Relaxed structures from a DFT study of the aqueous cleavage of the Ge-Si bond of Ge(SiH3)(OH)2-SiH3 (a cluster model of SiGe) by F⁻; 2 further explicit waters

They can include metastable forms and fragments. Learned potentials proposed many of the starting structures.

The reactants' complex (1 F, 1 Ge, 12 H, 4 O and 2 Si atoms, charge -1, singlet), relaxed in B3LYP-D4 in a continuum of water:
20
pbc="F F F"
O 1.541 -0.556 0.704
Ge 0.834 0.779 -0.303
O 0.225 2.044 0.864
Si -1.043 -0.057 -1.565
Si 2.687 1.8 -1.434
F -0.446 -1.604 1.996
O -1.539 -3.372 0.448
O -1.639 0.65 2.372
H 0.812 -1.013 1.216
H -0.492 1.65 1.42
H -0.698 -1.369 -2.171
H -1.366 0.907 -2.65
H -2.226 -0.21 -0.684
H 3.713 2.203 -0.439
H 2.215 2.997 -2.175
H 3.276 0.83 -2.391
H -1.108 -2.684 1.028
H -1.035 -3.352 -0.378
H -1.221 -0.251 2.233
H -2.49 0.608 1.912

The products' complex (1 F, 1 Ge, 12 H, 4 O and 2 Si atoms, charge -1, singlet), relaxed in B3LYP-D4 in a continuum of water:
20
pbc="F F F"
O 1.878 -0.296 -1.987
Ge 0.373 -0.986 -1.127
O 0.171 -2.368 -2.301
Si 1.272 -1.32 1.056
Si 0.355 2.787 0.779
F -1.354 -1.782 -0.241
O -2.807 -0.327 1.405
O -0.687 0.43 -1.562
H 1.703 -0.1 -2.92
H -0.611 -2.874 -2.029
H 0.444 -0.59 2.046
H 1.232 -2.772 1.36
H 2.677 -0.847 1.153
H 1.449 1.821 0.528
H 0.011 3.5 -0.474
H -0.836 2.076 1.302
H -2.249 -0.876 0.798
H -2.262 0.452 1.593
H 0.807 3.774 1.793
H -1.566 0.298 -1.174

An intermediate (1 F, 1 Ge, 12 H, 4 O and 2 Si atoms, charge -1, singlet), relaxed in B3LYP-D4 in a continuum of water:
20
pbc="F F F"
O 2.394 1.437 -0.112
Ge 0.621 0.83 -0.265
O 0.332 0.775 1.558
Si -0.6 2.616 -1.288
Si 1.048 -1.25 -1.363
F -1.484 -0.037 -0.276
O -1.936 -2.151 1.127
O 0.471 -1.859 2.571
H 2.441 2.318 0.29
H -0.625 0.675 1.684
H -1.2 2.152 -2.565
H -1.685 3.07 -0.38
H 0.274 3.785 -1.588
H 2.496 -1.425 -1.659
H 0.596 -2.397 -0.541
H 0.311 -1.264 -2.653
H -1.777 -1.346 0.55
H -1.917 -2.904 0.518
H 0.608 -0.931 2.282
H -0.366 -2.094 2.11

An intermediate (1 F, 1 Ge, 12 H, 4 O and 2 Si atoms, charge -1, singlet), relaxed in B3LYP-D4 in a continuum of water:
20
pbc="F F F"
O -0.356 -0.45 0.532
Ge 0.074 0.912 -0.545
O -1.062 2.237 -0.216
Si 2.374 1.55 -0.654
Si 2.448 -2.095 0.891
F -0.444 0.315 -2.168
O -3.623 1.36 0.041
O -2.952 -1.211 0.693
H 0.474 -1.032 0.687
H -2.005 1.927 -0.125
H 2.453 2.819 -1.418
H 2.855 1.733 0.732
H 3.097 0.464 -1.35
H 3.697 -1.362 1.373
H 2.56 -3.299 1.821
H 3.071 -2.744 -0.342
H -4.065 1.376 -0.822
H -3.479 0.399 0.239
H -3.137 -1.864 0.002
H -1.979 -1.034 0.628
